Relaxed structures from a DFT study of interstitial H in amorphous In-Ga-Zn oxide (In:Ga:Zn = 1:1:2)

They can include metastable forms and reference structures, such as a clean host or a free molecule. Learned potentials proposed many of the starting structures, and made any amorphous part.

A periodic cell (Ga18HIn18O90Zn36, charge +1), relaxed in r2SCAN:
163
Lattice="12.9094 0 0 0 12.9094 0 0 0 12.9094" pbc="T T T"
O 7.388 8.959 0.084
Ga 7.447 2.829 0.166
O 5.95 6.144 0.198
Ga 9.163 8.414 0.237
O 4.163 3.622 0.336
O 6.299 1.419 0.355
O 2.712 10.44 0.361
O 0.204 4.741 0.517
O 2.55 7.227 0.531
Zn 3.853 11.941 0.497
In 10.947 5.434 0.601
Ga 3.514 8.827 0.633
O 0.651 0.192 0.748
O 9.234 6.667 0.741
O 5.802 11.739 0.836
Ga 11.96 8.887 0.913
O 3.446 0.821 1.203
Zn 7.583 5.872 1.176
Zn 12.204 11.845 1.197
Zn 6.328 9.953 1.383
In 0.813 6.612 1.52
O 10.226 9.293 1.474
O 10.8 3.479 1.611
O 7.452 3.94 1.602
O 9.08 0.28 1.724
Ga 1.75 0.84 2.011
Zn 5.112 1.483 2.026
O 4.763 8.907 1.968
In 3.1 3.998 2.09
O 0.372 8.588 2.123
Zn 7.248 12.531 2.108
O 1.441 2.631 2.363
Zn 10.062 1.888 2.473
In 12.656 3.841 2.518
O 11.891 6.006 2.543
O 7.476 10.644 2.869
O 1.663 5.298 2.988
O 6.998 6.463 3.017
O 11.816 11.06 2.959
Zn 6.351 4.556 3.096
O 4.498 5.341 3.061
H 9.473 5.711 3.237
In 9.556 10.336 3.155
O 6.385 0.843 3.316
In 5.071 7.356 3.276
O 4.036 2.577 3.361
O 11.766 1.251 3.558
O 2.077 12.903 3.602
Zn 0.059 9.528 3.726
O 9.136 2.294 4.135
O 9.525 5.753 4.203
Ga 11.517 12.443 4.185
Ga 7.419 1.871 4.443
Zn 2.931 5.649 4.42
Zn 7.973 7.255 4.44
O 9.368 8.679 4.412
Zn 6.457 10.288 4.527
O 9.787 11.912 4.489
Zn 2.74 1.481 4.569
O 11.908 4.055 4.598
In 11.655 6.345 4.577
Zn 2.938 11.458 4.559
O 6.491 3.481 4.717
Zn 9.837 3.884 4.837
O 1.495 10.192 4.777
O 3.471 7.413 4.921
O 6.087 8.388 4.851
O 4.88 11.408 4.886
Ga 4.736 3.137 5.033
O 12.805 8.023 5.182
In 12.424 2.147 5.354
Zn 1.85 8.378 5.542
O 3.461 4.286 5.628
Ga 5.472 0.036 5.721
O 4.351 1.494 5.837
O 12.406 12.54 5.8
O 7.209 0.672 5.871
O 1.493 2.074 5.973
Zn 8.68 12.323 5.97
O 7.757 10.496 6.131
Ga 8.964 9.062 6.163
Zn 0.754 11.097 6.37
In 4.837 8.071 6.526
O 11.004 6.4 6.578
O 8.166 7.378 6.56
O 2.558 11.982 6.614
O 9.139 4.179 6.672
Zn 2.191 3.738 6.876
O 3.028 9.221 6.964
O 11.326 2.183 7.149
Ga 9.298 5.982 7.073
O 10.394 9.33 7.25
Zn 11.425 0.207 7.421
Zn 1.842 0.703 7.406
In 12.018 8.02 7.479
Ga 3.849 10.933 7.494
O 5.313 12.26 7.52
O 9.623 12.603 7.644
O 5.662 6.602 7.824
O 1.002 7.212 7.82
Zn 6.809 10.898 7.831
Ga 9.968 3.151 7.94
O 5.35 9.652 7.905
O 0.266 10.112 8.031
O 0.168 0.463 8.443
O 3.087 4.977 8.366
O 1.119 3.539 8.48
Zn 10.097 10.712 8.456
Zn 5.074 0.969 8.577
Zn 7.3 7.181 8.716
Zn 1.168 5.56 8.815
In 1.874 8.903 8.775
O 8.887 6.089 8.889
O 3.051 0.941 8.973
Zn 12.684 2.323 9.041
O 5.085 2.869 8.975
Ga 4.385 6.052 8.987
O 11.003 4.13 9.136
O 8.223 10.898 9.112
O 3.234 10.825 9.341
Zn 12.882 11.62 9.338
O 9.104 2.216 9.354
O 3.569 7.711 9.427
In 8.646 0.102 9.521
In 3.103 3.165 9.547
O 11.558 7.224 9.521
Ga 10.465 5.812 9.837
O 6.659 0.778 9.896
O 11.013 11.604 9.853
Zn 6.675 2.726 10.035
In 4.852 9.387 10.019
O 6.761 8.234 10.234
Ga 2.835 12.483 10.229
O 4.3 5.44 10.786
O 1.116 5.76 10.783
O 1.331 8.691 10.847
O 5.954 10.881 10.895
O 1.134 12.085 10.896
O 12.305 2.315 11.011
In 10.334 3.033 10.994
Zn 12.725 7.387 11.035
In 7.84 10.033 11.002
O 2.188 2.741 11.323
In 2.784 6.984 11.35
O 10.342 5.043 11.53
O 3.989 0.115 11.572
O 6.745 3.776 11.603
O 9.702 9.312 11.603
Zn 10.907 10.857 11.605
O 8.39 12.284 11.62
Zn 0.791 3.989 11.768
In 6.172 12.745 11.811
Zn 12.87 0.667 11.903
O 4.362 8.455 11.907
Zn 6.187 7.658 12.046
Zn 1.291 10.356 11.962
Ga 5.251 4.721 12.222
O 9.046 2.123 12.363
Zn 3.469 1.89 12.458
O 11.12 12.66 12.572
Ga 9.414 0.344 12.847
O 12.422 10.318 12.778
O 12.068 7.305 12.866

A periodic cell (Ga18HIn18O90Zn36, charge +1), relaxed in HSE06:
163
Lattice="12.9094 0 0 0 12.9094 0 0 0 12.9094" pbc="T T T"
Ga 7.437 2.84 0.149
O 7.387 8.971 0.087
O 5.962 6.163 0.204
Ga 9.155 8.418 0.237
O 6.257 1.452 0.293
O 4.14 3.659 0.342
O 2.72 10.446 0.371
O 0.211 4.757 0.521
O 2.535 7.25 0.52
Zn 3.86 11.954 0.487
In 10.955 5.441 0.599
Ga 3.513 8.833 0.641
O 9.239 6.668 0.719
O 0.628 0.206 0.77
O 5.813 11.756 0.83
Ga 11.951 8.881 0.917
O 3.435 0.834 1.19
Zn 7.591 5.874 1.183
Zn 12.195 11.84 1.202
Zn 6.324 9.965 1.386
In 0.817 6.616 1.52
O 10.219 9.285 1.48
O 10.818 3.498 1.618
O 7.433 3.941 1.588
O 9.066 0.32 1.698
Ga 1.748 0.854 2.008
Zn 5.112 1.486 2.005
O 4.768 8.89 1.968
In 3.104 4.005 2.102
O 0.362 8.577 2.118
Zn 7.266 12.524 2.122
O 1.437 2.643 2.375
Zn 10.06 1.907 2.479
In 12.665 3.864 2.511
O 11.905 6.007 2.549
O 7.484 10.64 2.872
O 1.681 5.312 2.973
O 7.004 6.463 3.028
O 11.807 11.048 2.968
Zn 6.355 4.561 3.1
O 4.504 5.356 3.063
H 9.52 5.694 3.238
In 9.553 10.312 3.164
O 6.402 0.875 3.278
In 5.087 7.359 3.288
O 4.039 2.59 3.355
O 2.099 0.002 3.587
O 11.752 1.233 3.585
Zn 0.066 9.516 3.723
O 9.124 2.317 4.131
O 9.556 5.749 4.199
Ga 11.505 12.424 4.195
Ga 7.415 1.877 4.434
Zn 2.949 5.653 4.416
O 9.367 8.677 4.419
Zn 7.998 7.226 4.45
Zn 6.463 10.278 4.537
Zn 2.941 11.454 4.546
O 9.772 11.902 4.47
Zn 2.743 1.49 4.558
O 11.93 4.057 4.594
In 11.675 6.333 4.583
O 6.484 3.48 4.721
O 1.508 10.177 4.767
Zn 9.847 3.884 4.859
O 3.485 7.41 4.933
O 6.076 8.384 4.865
O 4.891 11.419 4.862
Ga 4.734 3.137 5.031
O 12.814 8.003 5.178
In 12.429 2.15 5.335
Zn 1.86 8.374 5.54
O 3.452 4.275 5.621
Ga 5.466 0.029 5.722
O 7.203 0.656 5.838
O 4.357 1.492 5.822
O 12.392 12.493 5.803
O 1.483 2.062 5.963
Zn 8.68 12.309 5.968
O 7.767 10.477 6.142
Ga 8.971 9.043 6.17
Zn 0.759 11.073 6.362
O 8.18 7.356 6.548
In 4.836 8.07 6.533
O 11.007 6.399 6.576
O 2.563 11.965 6.609
O 9.157 4.172 6.695
Zn 2.178 3.728 6.86
O 3.032 9.211 6.975
O 11.334 2.177 7.111
Ga 9.309 5.974 7.087
O 10.389 9.308 7.267
Zn 11.418 0.209 7.406
Zn 1.829 0.68 7.395
In 12.009 8.005 7.495
Ga 3.841 10.925 7.504
O 5.307 12.252 7.511
O 9.617 12.589 7.647
O 5.642 6.611 7.841
O 0.986 7.21 7.835
Zn 6.804 10.882 7.827
Ga 10.005 3.139 7.943
O 5.34 9.649 7.912
O 0.282 10.093 8.026
O 0.161 0.448 8.436
O 3.079 4.975 8.382
O 1.122 3.524 8.472
Zn 10.076 10.705 8.463
Zn 5.057 0.958 8.571
Zn 7.286 7.154 8.745
Zn 1.17 5.557 8.826
In 1.87 8.89 8.772
O 8.889 6.091 8.896
O 3.036 0.927 8.969
O 5.037 2.864 8.954
Ga 4.364 6.061 9
Zn 12.711 2.291 9.063
O 11.008 4.138 9.136
O 8.207 10.915 9.124
O 3.243 10.826 9.346
Zn 12.893 11.602 9.335
O 9.213 2.158 9.351
O 3.561 7.725 9.434
In 8.629 0.113 9.508
In 3.071 3.146 9.523
O 11.549 7.216 9.531
Ga 10.462 5.804 9.846
O 11.038 11.561 9.847
O 6.653 0.805 9.887
In 4.851 9.394 10.021
Zn 6.563 2.74 10.073
O 6.755 8.247 10.238
Ga 2.835 12.478 10.234
O 4.312 5.494 10.805
O 1.131 5.776 10.789
O 1.329 8.698 10.841
O 5.956 10.883 10.9
O 1.141 12.079 10.899
O 12.306 2.303 11.016
In 10.351 3.028 10.988
Zn 12.727 7.39 11.036
In 7.832 10.036 11
O 2.21 2.763 11.317
In 2.783 7.01 11.351
O 10.36 5.027 11.533
O 3.996 0.119 11.561
O 6.721 3.805 11.605
O 9.679 9.325 11.611
Zn 10.906 10.854 11.606
O 8.382 12.312 11.601
Zn 0.825 4.014 11.78
In 6.175 12.746 11.802
Zn 12.851 0.653 11.917
O 4.354 8.478 11.908
Zn 1.29 10.354 11.976
Zn 6.173 7.683 12.057
Ga 5.238 4.755 12.242
O 9.042 2.145 12.35
Zn 3.494 1.908 12.453
O 11.101 12.655 12.575
Ga 9.405 0.365 12.829
O 12.416 10.313 12.79
O 12.063 7.305 12.869

A periodic cell (Ga18HIn18O90Zn36, charge -1), relaxed in r2SCAN:
163
Lattice="12.9094 0 0 0 12.9094 0 0 0 12.9094" pbc="T T T"
Ga 7.416 2.777 0.009
O 5.927 6.141 0.05
O 12.173 7.322 0.001
O 7.358 9.053 0.023
Ga 9.118 8.56 0.228
O 6.397 1.293 0.348
O 4.278 3.54 0.431
O 2.692 10.456 0.381
Zn 3.806 11.974 0.514
O 2.606 7.287 0.575
Ga 3.556 8.874 0.647
O 1.182 4.658 0.748
In 10.835 5.777 0.657
O 0.661 0.204 0.776
O 11.238 3.733 0.841
O 9.103 6.844 0.816
O 5.726 11.668 0.751
Ga 11.996 8.928 0.933
Zn 7.496 5.856 1.101
O 3.446 0.851 1.219
Zn 12.219 11.858 1.22
O 7.215 3.95 1.363
Zn 6.298 9.928 1.394
O 10.246 9.365 1.453
In 0.939 6.665 1.659
O 9.056 12.807 1.685
Zn 5.096 1.774 1.941
Ga 1.761 0.844 2.036
In 2.995 4.139 2.045
O 4.747 8.931 2.023
Zn 7.034 12.571 1.974
O 0.397 8.636 2.146
In 12.707 3.88 2.36
O 11.94 6 2.488
O 1.392 2.564 2.63
O 7.014 6.656 2.867
O 7.392 10.714 2.855
In 9.491 10.554 3.03
O 11.836 11.034 2.99
Zn 9.809 0.973 3.117
O 4.583 5.367 3.129
O 6.382 0.995 3.168
Zn 6.532 4.624 3.179
O 1.695 5.427 3.206
O 3.942 2.676 3.312
H 8.309 4.501 3.33
In 5.104 7.4 3.368
O 1.997 12.875 3.625
O 11.739 1.123 3.674
Zn 0.01 9.424 3.816
Zn 8.465 7.255 3.853
O 9.365 8.898 4.307
Ga 11.704 12.303 4.333
O 9.083 2.156 4.383
O 11.96 4.077 4.364
O 9.802 12.14 4.386
Zn 2.497 1.627 4.475
Ga 7.295 1.855 4.498
Zn 3.037 5.644 4.536
Zn 6.418 10.313 4.524
Zn 2.851 11.457 4.594
Zn 9.13 4.116 4.664
In 11.726 6.178 4.684
O 6.39 3.448 4.808
O 9.627 6.082 4.804
O 1.463 10.123 4.839
O 6.042 8.467 4.912
O 4.795 11.398 4.852
Ga 4.631 3.094 5.007
O 3.487 7.418 5.032
O 12.803 7.936 5.188
In 12.188 2.322 5.35
Zn 1.832 8.299 5.646
Ga 5.305 0.01 5.734
O 4.172 1.445 5.747
O 3.376 4.205 5.695
O 7.061 0.581 5.828
Zn 8.663 12.384 5.94
O 1.278 2.06 5.968
O 12.369 12.294 5.996
Ga 8.942 9.092 6.094
O 7.773 10.572 6.08
Zn 0.777 10.941 6.489
O 9.08 4.187 6.638
In 4.864 8.076 6.577
O 2.494 11.97 6.674
Ga 9.398 6.033 6.838
O 11.264 6.184 6.835
O 8.251 7.556 6.817
Zn 2.035 3.693 6.858
O 3.007 9.228 7.036
O 10.476 9.402 7.098
O 11.229 2.245 7.185
Zn 1.728 0.713 7.401
Zn 11.421 0.293 7.471
In 11.995 7.992 7.545
Ga 3.802 10.926 7.536
O 5.244 12.24 7.518
O 9.618 12.633 7.602
O 1.037 7.252 7.833
Zn 6.794 10.904 7.768
O 5.687 6.614 7.872
O 5.344 9.668 7.923
Ga 9.797 3.183 7.979
O 0.254 10.083 8.174
O 3.088 5.012 8.354
Zn 10.114 10.745 8.35
O 1.078 3.592 8.503
O 0.108 0.586 8.551
Zn 5.052 0.948 8.588
Zn 7.448 7.193 8.638
O 5.125 2.865 8.819
Zn 1.202 5.595 8.824
O 8.948 5.941 8.765
O 3.026 0.935 8.941
In 1.885 8.898 8.854
Ga 4.411 6.041 9.008
O 8.236 10.909 9.026
O 8.653 2.223 9.065
Zn 12.531 2.499 9.106
Zn 12.861 11.684 9.345
In 8.559 0.133 9.441
O 10.912 3.876 9.358
O 3.219 10.818 9.388
In 3.173 3.178 9.453
O 3.583 7.694 9.478
O 11.572 7.157 9.551
Zn 6.848 2.75 9.719
Ga 10.457 5.709 9.76
O 10.99 11.602 9.813
O 6.56 0.714 9.888
In 4.877 9.358 10.006
O 6.827 8.226 10.185
Ga 2.822 12.501 10.218
O 4.266 5.382 10.793
O 1.142 5.759 10.82
O 5.977 10.868 10.81
O 1.344 8.662 10.913
In 7.868 10.049 10.905
O 1.129 12.094 10.913
Zn 12.736 7.348 11.038
O 12.53 2.412 11.173
O 2.369 2.754 11.261
O 6.66 3.632 11.445
In 2.828 6.965 11.412
O 3.964 0.092 11.576
O 10.329 5.271 11.561
O 9.721 9.358 11.579
Zn 10.93 10.899 11.576
O 8.402 12.283 11.557
In 10.708 3.238 11.698
Zn 1.047 4.014 11.837
In 6.138 12.703 11.756
Zn 0.04 0.666 11.91
O 4.396 8.489 11.919
Zn 6.232 7.673 11.976
Zn 1.303 10.349 11.962
Ga 5.276 4.632 12.189
O 9.091 2.087 12.368
Zn 3.529 1.881 12.452
O 11.148 12.694 12.574
Ga 9.41 0.297 12.823
O 12.428 10.347 12.778

A periodic cell (Ga18HIn18O90Zn36, charge -1), relaxed in HSE06:
163
Lattice="12.9094 0 0 0 12.9094 0 0 0 12.9094" pbc="T T T"
Ga 7.404 2.786 0.006
O 5.966 6.142 0.034
O 12.171 7.328 0.002
O 7.363 9.051 0.025
Ga 9.117 8.556 0.228
O 6.37 1.312 0.318
O 4.268 3.58 0.413
O 2.703 10.463 0.376
Zn 3.819 11.982 0.5
O 2.595 7.31 0.554
Ga 3.558 8.882 0.644
O 1.189 4.673 0.748
In 10.861 5.78 0.664
O 5.739 11.673 0.749
O 0.64 0.207 0.794
O 9.125 6.825 0.76
O 11.248 3.742 0.896
Ga 11.989 8.924 0.938
Zn 7.511 5.86 1.116
O 3.437 0.861 1.193
Zn 12.208 11.853 1.23
O 7.233 3.948 1.369
Zn 6.3 9.926 1.393
O 10.239 9.348 1.465
In 0.955 6.677 1.656
O 9.041 12.833 1.673
Zn 5.085 1.744 1.943
Ga 1.766 0.851 2.023
In 3.015 4.148 2.034
O 4.746 8.925 2.019
Zn 7.048 12.548 1.983
O 0.394 8.634 2.139
In 12.753 3.911 2.366
O 11.964 6.007 2.488
O 1.407 2.57 2.612
O 7.027 6.718 2.847
O 7.405 10.693 2.86
O 11.816 11.029 3.005
Zn 9.803 0.985 3.11
O 4.607 5.396 3.132
In 9.491 10.521 3.055
O 6.364 0.965 3.162
Zn 6.506 4.632 3.172
O 1.748 5.447 3.168
O 3.951 2.697 3.298
H 8.25 4.589 3.353
In 5.122 7.419 3.374
O 2.028 12.881 3.601
O 11.719 1.118 3.702
Zn 0.014 9.409 3.815
Zn 8.482 7.226 3.878
O 9.039 2.185 4.335
O 9.373 8.885 4.332
Ga 11.673 12.297 4.345
O 12.114 4.108 4.387
O 9.777 12.136 4.372
Zn 2.491 1.631 4.463
Ga 7.269 1.834 4.481
Zn 3.067 5.648 4.527
Zn 6.422 10.308 4.535
Zn 2.846 11.452 4.585
Zn 9.016 4.124 4.703
In 11.737 6.17 4.694
O 6.377 3.426 4.807
O 9.653 6.054 4.809
O 1.463 10.114 4.836
O 4.795 11.393 4.846
O 6.024 8.47 4.931
Ga 4.622 3.09 5.006
O 3.494 7.417 5.045
O 12.811 7.914 5.176
In 12.186 2.337 5.336
Zn 1.834 8.296 5.642
Ga 5.294 0 5.728
O 4.169 1.437 5.722
O 3.357 4.193 5.681
O 7.052 0.561 5.808
Zn 8.657 12.37 5.947
O 1.262 2.041 5.957
O 12.335 12.253 6.001
Ga 8.954 9.074 6.115
O 7.785 10.551 6.094
Zn 0.774 10.93 6.483
In 4.851 8.082 6.586
O 9.044 4.195 6.665
O 2.486 11.965 6.674
Zn 2 3.68 6.824
O 11.265 6.186 6.838
O 8.263 7.533 6.818
Ga 9.41 6.023 6.859
O 3.004 9.23 7.042
O 11.179 2.229 7.117
O 10.472 9.371 7.141
Zn 1.706 0.701 7.402
Zn 11.406 0.301 7.455
Ga 3.791 10.928 7.541
O 5.235 12.234 7.508
In 11.986 7.971 7.58
O 9.604 12.619 7.615
O 1.026 7.26 7.849
Zn 6.787 10.889 7.766
O 5.671 6.628 7.874
O 5.33 9.669 7.928
Ga 9.786 3.162 7.97
O 0.269 10.085 8.178
O 3.098 5.009 8.363
Zn 10.099 10.74 8.37
O 0.083 0.602 8.55
O 1.086 3.587 8.491
Zn 5.043 0.936 8.591
Zn 7.446 7.173 8.642
O 5.113 2.854 8.81
Zn 1.223 5.596 8.828
O 8.963 5.942 8.787
O 3.015 0.928 8.938
In 1.882 8.902 8.851
O 8.634 2.205 9.043
Ga 4.401 6.057 9.013
O 8.219 10.915 9.039
Zn 12.534 2.512 9.135
O 10.916 3.85 9.324
Zn 12.865 11.689 9.341
In 8.532 0.133 9.432
In 3.167 3.165 9.417
O 3.227 10.824 9.391
O 3.579 7.715 9.477
O 11.576 7.123 9.562
Zn 6.836 2.75 9.712
Ga 10.472 5.667 9.766
O 11.008 11.58 9.816
O 6.547 0.708 9.887
In 4.88 9.368 10.005
O 6.826 8.237 10.178
Ga 2.824 12.5 10.22
O 4.287 5.441 10.8
O 1.17 5.775 10.819
O 5.979 10.861 10.831
O 1.343 8.672 10.904
In 7.86 10.044 10.905
O 1.136 12.097 10.911
Zn 12.746 7.343 11.041
O 12.531 2.408 11.198
O 2.403 2.778 11.238
O 6.654 3.636 11.439
In 2.834 6.993 11.404
O 8.399 12.308 11.542
O 3.973 0.095 11.565
O 10.402 5.226 11.567
O 9.702 9.375 11.59
Zn 10.925 10.904 11.582
In 10.742 3.216 11.783
Zn 1.101 4.038 11.837
In 6.143 12.703 11.752
Zn 0.032 0.649 11.921
O 4.396 8.503 11.915
Zn 6.228 7.687 11.974
Zn 1.298 10.35 11.971
Ga 5.284 4.655 12.177
Zn 3.565 1.9 12.432
O 9.094 2.102 12.385
O 11.132 12.695 12.583
Ga 9.397 0.306 12.817
O 12.42 10.346 12.791

A periodic cell (Ga18HIn18O90Zn36, charge -1), relaxed in r2SCAN:
163
Lattice="12.9094 0 0 0 12.9094 0 0 0 12.9094" pbc="T T T"
O 7.332 9.052 0.036
O 5.968 6.128 0.07
Ga 7.418 2.76 0.222
Ga 9.104 8.585 0.228
O 4.23 3.583 0.4
O 2.661 10.434 0.37
O 2.576 7.272 0.547
Zn 3.747 11.965 0.477
O 6.386 1.274 0.581
In 10.811 5.776 0.639
Ga 3.53 8.857 0.626
O 1.124 4.647 0.74
O 0.609 0.169 0.779
O 9.1 6.87 0.8
O 5.668 11.682 0.788
O 11.199 3.733 0.862
Ga 11.991 8.907 0.918
O 3.35 0.838 1.194
Zn 7.52 5.912 1.16
Zn 12.162 11.826 1.218
O 10.251 9.367 1.443
Zn 6.261 9.941 1.389
O 7.426 4 1.549
In 0.92 6.644 1.655
O 9.06 12.569 1.717
Ga 1.68 0.827 2.049
In 2.906 4.09 2.003
O 4.727 8.903 2
Zn 4.963 1.492 2.11
O 0.385 8.613 2.139
Zn 7.003 12.548 2.087
In 12.644 3.879 2.398
O 11.89 6.003 2.482
O 1.332 2.554 2.625
H 8.037 1.661 2.712
O 7.333 10.65 2.894
Zn 6.223 4.554 2.996
O 4.411 5.388 3.002
O 6.939 6.468 2.985
In 9.446 10.541 3.017
O 11.814 11.013 2.999
Zn 9.726 1.008 3.154
O 1.586 5.365 3.227
O 3.914 2.676 3.3
In 5.042 7.373 3.34
O 5.972 0.577 3.515
O 11.705 1.114 3.627
O 2.02 12.877 3.628
Zn 12.883 9.422 3.801
Zn 8.193 7.259 4.147
Ga 7.408 1.793 4.294
O 9.33 8.841 4.313
Ga 11.655 12.303 4.316
O 11.791 4.059 4.396
O 9.768 12.131 4.391
Zn 2.515 1.61 4.506
Zn 2.971 5.604 4.512
O 6.441 3.392 4.558
In 11.589 6.235 4.617
Zn 6.398 10.265 4.566
Zn 2.823 11.441 4.605
O 9.257 2.17 4.675
O 9.461 5.876 4.695
O 1.421 10.119 4.837
Zn 9.468 3.989 4.864
O 6.09 8.374 4.877
Ga 4.693 3.058 4.983
O 3.47 7.39 4.995
O 4.734 11.247 5.035
O 12.763 7.931 5.157
In 12.147 2.272 5.351
Ga 5.406 0.039 5.464
Zn 1.813 8.298 5.619
O 4.207 1.44 5.74
O 3.475 4.214 5.689
O 7.14 0.669 5.787
O 1.267 2.097 5.948
Zn 8.675 12.438 5.971
O 12.344 12.355 5.975
Ga 8.963 9.128 6.102
O 7.785 10.587 6.078
In 4.855 8.087 6.549
Zn 0.746 10.982 6.471
O 11.153 6.281 6.731
O 8.217 7.548 6.724
O 2.461 11.993 6.653
Zn 2.097 3.698 6.838
O 9.041 4.195 6.805
Ga 9.328 6.025 6.906
O 3.03 9.246 6.976
O 10.466 9.411 7.132
O 11.256 2.265 7.245
Zn 1.734 0.737 7.394
Ga 3.874 10.983 7.4
O 5.305 12.305 7.415
Zn 11.418 0.302 7.508
In 12 8 7.531
O 9.615 12.651 7.647
Zn 6.791 10.984 7.745
O 5.694 6.626 7.834
O 1.045 7.257 7.796
O 5.372 9.688 7.881
Ga 9.811 3.156 8.075
O 0.251 10.083 8.145
O 3.112 5.006 8.347
Zn 10.096 10.757 8.38
Zn 5.102 0.984 8.483
O 1.103 3.593 8.479
O 0.128 0.583 8.552
Zn 7.411 7.258 8.622
Zn 1.222 5.598 8.8
O 8.943 6.076 8.816
In 1.915 8.931 8.795
O 3.058 0.962 8.911
O 5.169 2.882 8.875
Ga 4.429 6.052 8.984
O 8.212 10.92 9.042
Zn 12.552 2.514 9.111
O 8.712 2.227 9.241
O 3.252 10.853 9.306
Zn 12.884 11.678 9.339
In 3.189 3.165 9.45
O 10.933 3.923 9.385
O 3.592 7.708 9.438
In 8.542 0.129 9.491
O 11.6 7.13 9.533
Ga 10.44 5.727 9.801
O 11.017 11.594 9.819
O 6.54 0.711 9.93
Zn 6.849 2.72 9.854
In 4.865 9.4 9.969
O 6.79 8.252 10.183
Ga 2.858 12.513 10.177
O 4.318 5.421 10.776
O 1.158 5.759 10.797
O 1.353 8.675 10.859
In 7.825 10.066 10.924
O 5.935 10.885 10.862
O 1.163 12.099 10.895
Zn 12.76 7.356 11.019
O 12.485 2.395 11.176
O 2.343 2.757 11.246
In 2.83 6.978 11.375
O 3.959 0.119 11.579
O 6.663 3.556 11.61
O 10.259 5.233 11.579
O 9.687 9.367 11.566
Zn 10.923 10.88 11.571
O 8.356 12.278 11.594
In 10.651 3.193 11.732
Zn 1.024 4.017 11.82
In 6.123 12.728 11.82
Zn 0.022 0.646 11.905
O 4.379 8.487 11.897
Zn 1.292 10.35 11.929
Zn 6.206 7.671 11.973
Ga 5.269 4.644 12.191
Zn 3.517 1.911 12.457
O 9.066 2.038 12.521
O 11.121 12.668 12.569
O 12.425 10.325 12.76
Ga 9.382 0.224 12.894
O 12.17 7.303 12.887
